Relaxed structures from a DFT study of atomic Br adsorbed on Si(100)-(2×1), with one Cl on each dimer atom

They can include metastable forms and reference structures, such as a clean host or a free molecule. Learned potentials proposed many of the starting structures, and made any amorphous part.

A slab (BrCl8H16Si56, net moment 1 μB), relaxed in r2SCAN+rVV10 with the first 32 atoms held:
81
Lattice="10.8715 0 0 0 10.8715 0 0 0 28" pbc="T T F"
H 0.805 0.805 5.004
H 6.24 0.804 5
H 1.913 1.913 5.004
H 7.35 1.914 5
H 3.523 3.523 5.004
H 8.958 3.522 5
H 4.63 4.63 5.004
H 10.068 4.632 5
H 0.804 6.24 5
H 6.241 6.241 5.004
H 7.348 7.348 5.004
H 1.914 7.35 5
H 3.522 8.958 5
H 8.959 8.959 5.004
H 4.632 10.068 5
H 10.066 10.066 5.004
Si 0 0 5.927
Si 5.436 0 5.927
Si 2.718 2.718 5.927
Si 8.154 2.718 5.927
Si 0 5.436 5.927
Si 5.436 5.436 5.927
Si 2.718 8.154 5.927
Si 8.154 8.154 5.927
Si 4.077 1.359 7.286
Si 9.513 1.359 7.286
Si 1.359 4.077 7.286
Si 6.795 4.077 7.286
Si 4.077 6.795 7.286
Si 9.513 6.795 7.286
Si 1.359 9.513 7.286
Si 6.795 9.513 7.286
Si 8.135 0.019 8.647
Si 5.46 2.694 8.64
Si 10.859 2.74 8.638
Si 8.173 5.422 8.64
Si 2.691 5.463 8.646
Si 5.414 8.167 8.638
Si 2.733 10.853 8.64
Si 0.02 8.134 8.651
Si 1.359 1.362 9.933
Si 4.077 4.077 9.913
Si 6.793 6.796 9.933
Si 9.512 9.514 9.94
Si 6.795 1.359 10.076
Si 9.534 4.097 10.055
Si 1.357 6.798 10.092
Si 4.058 9.492 10.055
Si 2.733 2.724 11.245
Si 5.431 5.422 11.244
Si 0.003 0.004 11.266
Si 8.15 8.152 11.266
Si 8.185 2.739 11.43
Si 5.415 10.841 11.431
Si 10.867 5.447 11.495
Si 2.708 8.159 11.496
Si 9.571 1.327 12.715
Si 3.997 1.377 12.682
Si 1.424 3.985 12.722
Si 6.778 4.157 12.68
Si 4.17 6.73 12.722
Si 6.827 9.455 12.716
Si 9.45 6.884 12.775
Si 1.271 9.576 12.775
Si 5.193 2.963 13.872
Si 8.591 10.434 13.907
Si 2.211 0.508 13.957
Si 0.495 2.214 13.956
Si 2.816 5.338 14.046
Si 7.647 5.943 13.956
Si 5.942 7.658 13.956
Si 10.278 8.748 13.978
Cl 1.492 6.671 14.9
Cl 6.004 2.158 15.57
Cl 2.742 0.054 15.894
Cl 0.001 2.758 15.879
Cl 8.103 5.411 15.892
Cl 5.399 8.149 15.881
Cl 8.184 10.841 15.88
Br 3.634 4.512 15.968
Cl 10.451 8.575 16.035

A slab (BrCl8H16Si56, net moment 1 μB), relaxed in r2SCAN+rVV10 with the first 32 atoms held:
81
Lattice="10.8715 0 0 0 10.8715 0 0 0 28" pbc="T T F"
H 0.805 0.805 5.004
H 6.24 0.804 5
H 1.913 1.913 5.004
H 7.35 1.914 5
H 3.523 3.523 5.004
H 8.958 3.522 5
H 4.63 4.63 5.004
H 10.068 4.632 5
H 0.804 6.24 5
H 6.241 6.241 5.004
H 7.348 7.348 5.004
H 1.914 7.35 5
H 3.522 8.958 5
H 8.959 8.959 5.004
H 4.632 10.068 5
H 10.066 10.066 5.004
Si 0 0 5.927
Si 5.436 0 5.927
Si 2.718 2.718 5.927
Si 8.154 2.718 5.927
Si 0 5.436 5.927
Si 5.436 5.436 5.927
Si 2.718 8.154 5.927
Si 8.154 8.154 5.927
Si 4.077 1.359 7.286
Si 9.513 1.359 7.286
Si 1.359 4.077 7.286
Si 6.795 4.077 7.286
Si 4.077 6.795 7.286
Si 9.513 6.795 7.286
Si 1.359 9.513 7.286
Si 6.795 9.513 7.286
Si 8.138 0.022 8.648
Si 5.452 2.7 8.639
Si 10.85 2.734 8.648
Si 8.172 5.42 8.639
Si 2.693 5.468 8.643
Si 0.026 8.133 8.639
Si 5.404 8.179 8.643
Si 2.739 10.846 8.638
Si 1.375 1.345 9.939
Si 4.077 4.091 9.917
Si 6.781 6.795 9.916
Si 9.527 9.497 9.939
Si 6.779 1.348 10.067
Si 9.524 4.093 10.067
Si 1.369 6.822 10.082
Si 4.05 9.503 10.082
Si 2.72 2.736 11.239
Si 5.417 5.455 11.249
Si 8.135 8.152 11.238
Si 10.858 0.014 11.255
Si 8.15 2.722 11.42
Si 0.011 5.468 11.462
Si 2.708 8.164 11.524
Si 5.404 10.86 11.461
Si 9.557 1.314 12.696
Si 3.997 1.426 12.709
Si 1.431 4.047 12.708
Si 6.737 4.135 12.668
Si 9.445 6.875 12.709
Si 6.824 9.44 12.707
Si 4.144 6.728 12.799
Si 1.497 9.374 13.252
Si 0.438 2.295 13.902
Si 4.98 3.19 13.899
Si 7.681 5.892 13.899
Si 8.575 10.434 13.901
Si 2.179 0.659 14.003
Si 3.258 4.868 13.958
Si 6.004 7.614 13.959
Si 10.212 8.694 14.003
Br 2.588 8.276 14.985
Cl 8.058 0.144 15.802
Cl 5.561 2.714 15.811
Cl 10.729 2.812 15.803
Cl 8.158 5.311 15.811
Cl 2.683 0.626 16.002
Cl 2.814 5.083 15.958
Cl 5.787 8.059 15.958
Cl 10.242 8.19 16.002
